Relaxed surfaces of RhBi2 (P21/c)

Miller indices refer to the conventional cell with roughly a = 6.9 Å, b = 6.8 Å, c = 7.0 Å, beta = 117.7°. A slab's termination, or an adsorbate's site, needn't be the most stable one. Unless it was free, the lattice is the bulk crystal's, which may come from another functional.

A (100) slab (16 Bi and 8 Rh atoms), relaxed in r2SCAN+rVV10:
24
Lattice="6.8289 0 0 0 6.9756 0 0 0 24.9456" pbc="T T F"
Bi 4.429 1.551 7.31
Bi 5.814 5.038 7.31
Rh 6.754 2.648 8.148
Rh 3.489 6.136 8.148
Bi 0.978 0.186 8.359
Bi 2.437 3.674 8.359
Bi 4.397 0.129 10.392
Bi 5.846 3.617 10.392
Rh 0.034 1.136 10.779
Rh 3.38 4.624 10.779
Bi 2.448 2.161 11.579
Bi 0.966 5.649 11.579
Bi 5.863 1.326 13.367
Bi 4.381 4.814 13.367
Rh 3.449 2.351 14.167
Rh 6.795 5.839 14.167
Bi 0.983 3.358 14.553
Bi 2.432 6.846 14.553
Bi 4.392 3.301 16.587
Bi 5.851 6.789 16.587
Rh 3.339 0.839 16.798
Rh 0.075 4.327 16.798
Bi 1.015 1.937 17.636
Bi 2.4 5.425 17.636

A (100) slab (16 Bi and 8 Rh atoms), relaxed in r2SCAN+rVV10:
24
Lattice="6.8289 0 0 0 6.9756 0 0 0 24.8666" pbc="T T F"
Bi 5.799 3.454 7.189
Bi 4.444 6.942 7.189
Rh 6.769 1.076 7.914
Rh 3.474 4.564 7.914
Bi 2.469 2.053 8.375
Bi 0.945 5.541 8.375
Bi 5.818 1.356 10.315
Bi 4.425 4.843 10.315
Rh 3.398 2.384 11.02
Rh 0.017 5.872 11.02
Bi 0.959 3.417 11.458
Bi 2.456 6.905 11.458
Bi 4.373 3.25 13.409
Bi 5.87 6.737 13.409
Rh 3.431 0.795 13.846
Rh 6.812 4.283 13.846
Bi 1.011 1.823 14.552
Bi 2.403 5.311 14.552
Bi 4.36 1.126 16.491
Bi 5.883 4.614 16.491
Rh 0.06 2.103 16.952
Rh 3.354 5.591 16.952
Bi 2.385 3.212 17.678
Bi 1.03 6.7 17.678

A (010) slab (16 Bi and 8 Rh atoms), relaxed in r2SCAN+rVV10:
24
Lattice="6.9211 0 0 -3.2038 6.1963 0 0 0 26.6433" pbc="T T F"
Bi 1.834 1.023 7.161
Bi 4.16 3.81 7.26
Rh 4.216 1.296 8.338
Rh -0.615 4.995 8.398
Bi -0.2 2.3 9.081
Bi 1.967 5.093 9.072
Bi 3.418 2.044 10.679
Bi -1.822 5.435 10.691
Rh 0.906 1.784 11.624
Rh 2.729 4.438 11.631
Bi 5.477 0.789 12.584
Bi 0.229 4.171 12.577
Bi 1.831 1.073 14.066
Bi 3.875 3.887 14.06
Rh 4.331 1.34 15.012
Rh -0.696 4.882 15.02
Bi -0.22 2.336 15.952
Bi 1.817 5.142 15.964
Bi 3.569 1.995 17.572
Bi -1.802 5.398 17.562
Rh 0.986 1.897 18.245
Rh 2.615 4.394 18.306
Bi 5.762 0.711 19.384
Bi 0.232 4.122 19.482

A (001) slab (16 Bi and 8 Rh atoms), relaxed in r2SCAN+rVV10:
24
Lattice="6.8289 0 0 0 6.9211 0 0 0 25.2591" pbc="T T F"
Bi 2.467 0.173 7.403
Bi 1.052 3.477 7.533
Rh 0.127 5.923 7.958
Bi 4.466 4.956 8.336
Rh 3.372 2.491 8.351
Bi 5.89 1.395 8.668
Bi 1.012 5.515 10.405
Bi 2.438 1.816 10.673
Rh 3.439 4.335 10.802
Rh 6.807 0.927 11.344
Bi 5.875 3.429 11.479
Bi 4.382 6.68 11.854
Bi 2.447 3.959 13.405
Bi 0.954 0.288 13.781
Rh 0.022 2.79 13.915
Rh 3.39 6.303 14.457
Bi 4.391 1.901 14.586
Bi 5.817 5.123 14.854
Bi 0.939 2.323 16.591
Rh 3.457 1.226 16.908
Bi 2.363 5.683 16.923
Rh 6.702 4.715 17.301
Bi 5.777 0.24 17.727
Bi 4.362 3.544 17.856

A (11-1) slab (24 Bi and 12 Rh atoms), relaxed in r2SCAN+rVV10:
36
Lattice="7.2258 0 0 -3.5605 9.0475 0 0 0 27.6038" pbc="T T F"
Bi -1.679 6.136 7.66
Bi 1.791 5.597 7.826
Bi 3.682 2.105 8.443
Bi -0.052 1.871 8.656
Rh 3.916 4.655 9.244
Rh 2.054 0.137 9.266
Rh -0.245 4.576 9.353
Rh 5.151 0.142 9.462
Bi 3.644 7.447 9.879
Bi 0.004 7.2 10.243
Bi 1.886 4.211 11.104
Bi 5.365 4.023 11.402
Bi 1.852 1.215 11.681
Bi 5.341 1.029 11.962
Bi 3.704 7.149 12.995
Bi -0.061 6.939 13.318
Rh 0.208 0.682 13.748
Rh 2.029 5.206 13.725
Rh 3.352 0.579 13.856
Rh 5.197 5.102 13.879
Bi 0.061 3.369 14.286
Bi 3.522 3.16 14.608
Bi 5.445 0.233 15.641
Bi 1.709 0.046 15.923
Bi 1.861 6.285 16.202
Bi -1.886 6.098 16.499
Bi -0.004 3.109 17.361
Bi 3.582 2.862 17.725
Rh 5.636 1.119 18.142
Rh 1.507 1.124 18.337
Rh 0.245 5.733 18.251
Rh 3.31 5.654 18.36
Bi 0.052 8.437 18.948
Bi 3.544 8.204 19.161
Bi -1.791 4.712 19.778
Bi 1.679 4.173 19.944
